Relaxed surfaces of Pt10Zn9Au3 (C2/m)

Miller indices refer to the conventional cell with roughly a = 9.2 Å, b = 5.8 Å, c = 24.6 Å, beta = 92.5°. A slab's termination, or an adsorbate's site, needn't be the most stable one. Unless it was free, the lattice is the bulk crystal's, which may come from another functional.

A (001) slab with H added as an adsorbate (6 Au, 1 H, 20 Pt and 18 Zn atoms), relaxed in RPBE with the first 36 atoms held:
45
Lattice="5.5123 0 0 2.4319 4.9468 0 0 0 36.867" pbc="T T F"
Au 0.852 0.53 5.802
Au 3.615 0.528 5.842
Au 2.069 3.011 5.842
Pt 4.807 2.994 6.053
Zn 3.542 2.206 8.246
Zn 7.525 4.686 8.247
Pt 6.313 2.21 8.363
Pt 4.769 4.69 8.363
Zn 1.941 1.209 10.526
Pt 4.671 1.189 10.507
Pt 3.127 3.667 10.507
Zn 5.9 3.674 10.524
Zn 0.36 0.224 12.725
Pt 3.115 0.221 12.744
Pt 1.573 2.698 12.744
Zn 4.328 2.695 12.724
Zn 2.748 1.711 14.961
Pt 5.501 1.709 14.957
Pt 3.961 4.183 14.957
Zn 6.72 4.184 14.964
Zn 1.172 0.73 17.184
Pt 3.928 0.73 17.184
Pt 2.388 3.203 17.184
Zn 5.144 3.203 17.183
Zn 3.567 2.221 19.406
Pt 6.327 2.224 19.41
Pt 4.787 4.697 19.41
Zn 7.54 4.695 19.403
Zn 1.988 1.238 21.643
Pt 4.743 1.235 21.623
Pt 3.201 3.712 21.623
Zn 5.955 3.708 21.642
Zn 0.416 0.259 23.843
Zn 4.374 2.724 23.841
Pt 3.188 0.266 23.86
Pt 1.645 2.744 23.86
Pt 5.556 1.753 26.022
Pt 4.024 4.213 26.022
Zn 2.807 1.748 26.093
Zn 6.775 4.219 26.112
Pt 1.51 0.939 28.375
Au 4.254 0.923 28.487
Au 2.706 3.41 28.487
Au 5.469 3.405 28.576
H 1.799 1.121 29.909

A (001) slab with S added as an adsorbate (6 Au, 20 Pt, 1 S and 18 Zn atoms), relaxed in RPBE with the first 36 atoms held:
45
Lattice="5.5123 0 0 2.4319 4.9468 0 0 0 36.867" pbc="T T F"
Au 0.852 0.53 5.802
Au 3.615 0.528 5.842
Au 2.069 3.011 5.842
Pt 4.807 2.994 6.053
Zn 3.542 2.206 8.246
Zn 7.525 4.686 8.247
Pt 6.313 2.21 8.363
Pt 4.769 4.69 8.363
Zn 1.941 1.209 10.526
Pt 4.671 1.189 10.507
Pt 3.127 3.667 10.507
Zn 5.9 3.674 10.524
Zn 0.36 0.224 12.725
Pt 3.115 0.221 12.744
Pt 1.573 2.698 12.744
Zn 4.328 2.695 12.724
Zn 2.748 1.711 14.961
Pt 5.501 1.709 14.957
Pt 3.961 4.183 14.957
Zn 6.72 4.184 14.964
Zn 1.172 0.73 17.184
Pt 3.928 0.73 17.184
Pt 2.388 3.203 17.184
Zn 5.144 3.203 17.183
Zn 3.567 2.221 19.406
Pt 6.327 2.224 19.41
Pt 4.787 4.697 19.41
Zn 7.54 4.695 19.403
Zn 1.988 1.238 21.643
Pt 4.743 1.235 21.623
Pt 3.201 3.712 21.623
Zn 5.955 3.708 21.642
Zn 0.416 0.259 23.843
Zn 4.374 2.724 23.841
Pt 3.188 0.266 23.86
Pt 1.645 2.744 23.86
Pt 5.509 1.7 26.049
Pt 4.026 4.188 26.001
Zn 2.758 1.719 26.115
Zn 6.709 4.161 26.126
Pt 1.365 0.968 28.347
Au 2.661 3.428 28.316
Au 4.172 0.939 28.412
Au 5.612 3.13 29.508
S 2.589 0.339 30.21

A (001) slab with S added as an adsorbate (6 Au, 20 Pt, 1 S and 18 Zn atoms), relaxed in RPBE with the first 36 atoms held:
45
Lattice="5.5123 0 0 2.4319 4.9468 0 0 0 36.867" pbc="T T F"
Au 0.852 0.53 5.802
Au 3.615 0.528 5.842
Au 2.069 3.011 5.842
Pt 4.807 2.994 6.053
Zn 3.542 2.206 8.246
Zn 7.525 4.686 8.247
Pt 6.313 2.21 8.363
Pt 4.769 4.69 8.363
Zn 1.941 1.209 10.526
Pt 4.671 1.189 10.507
Pt 3.127 3.667 10.507
Zn 5.9 3.674 10.524
Zn 0.36 0.224 12.725
Pt 3.115 0.221 12.744
Pt 1.573 2.698 12.744
Zn 4.328 2.695 12.724
Zn 2.748 1.711 14.961
Pt 5.501 1.709 14.957
Pt 3.961 4.183 14.957
Zn 6.72 4.184 14.964
Zn 1.172 0.73 17.184
Pt 3.928 0.73 17.184
Pt 2.388 3.203 17.184
Zn 5.144 3.203 17.183
Zn 3.567 2.221 19.406
Pt 6.327 2.224 19.41
Pt 4.787 4.697 19.41
Zn 7.54 4.695 19.403
Zn 1.988 1.238 21.643
Pt 4.743 1.235 21.623
Pt 3.201 3.712 21.623
Zn 5.955 3.708 21.642
Zn 0.416 0.259 23.843
Zn 4.374 2.724 23.841
Pt 3.188 0.266 23.86
Pt 1.645 2.744 23.86
Pt 5.504 1.691 26.035
Pt 3.946 4.193 26.035
Zn 2.778 1.73 26.107
Zn 6.747 4.201 26.078
Pt 1.571 0.978 28.368
Au 5.588 3.48 28.408
Au 4.379 1.006 28.618
Au 2.835 3.486 28.618
S 2.658 1.655 30.285

A (001) slab (6 Au, 20 Pt and 18 Zn atoms), relaxed in RPBE with the first 36 atoms held:
44
Lattice="5.5123 0 0 2.4319 4.9468 0 0 0 36.867" pbc="T T F"
Au 0.852 0.53 5.802
Au 3.615 0.528 5.842
Au 2.069 3.011 5.842
Pt 4.807 2.994 6.053
Zn 3.542 2.206 8.246
Zn 7.525 4.686 8.247
Pt 6.313 2.21 8.363
Pt 4.769 4.69 8.363
Zn 1.941 1.209 10.526
Pt 4.671 1.189 10.507
Pt 3.127 3.667 10.507
Zn 5.9 3.674 10.524
Zn 0.36 0.224 12.725
Pt 3.115 0.221 12.744
Pt 1.573 2.698 12.744
Zn 4.328 2.695 12.724
Zn 2.748 1.711 14.961
Pt 5.501 1.709 14.957
Pt 3.961 4.183 14.957
Zn 6.72 4.184 14.964
Zn 1.172 0.73 17.184
Pt 3.928 0.73 17.184
Pt 2.388 3.203 17.184
Zn 5.144 3.203 17.183
Zn 3.567 2.221 19.406
Pt 6.327 2.224 19.41
Pt 4.787 4.697 19.41
Zn 7.54 4.695 19.403
Zn 1.988 1.238 21.643
Pt 4.743 1.235 21.623
Pt 3.201 3.712 21.623
Zn 5.955 3.708 21.642
Zn 0.416 0.259 23.843
Zn 4.374 2.724 23.841
Pt 3.188 0.266 23.86
Pt 1.645 2.744 23.86
Pt 5.519 1.724 26.008
Pt 3.982 4.192 26.008
Zn 2.779 1.73 26.114
Zn 6.741 4.197 26.113
Pt 1.526 0.949 28.302
Au 4.261 0.927 28.513
Au 2.714 3.413 28.512
Au 5.479 3.41 28.541
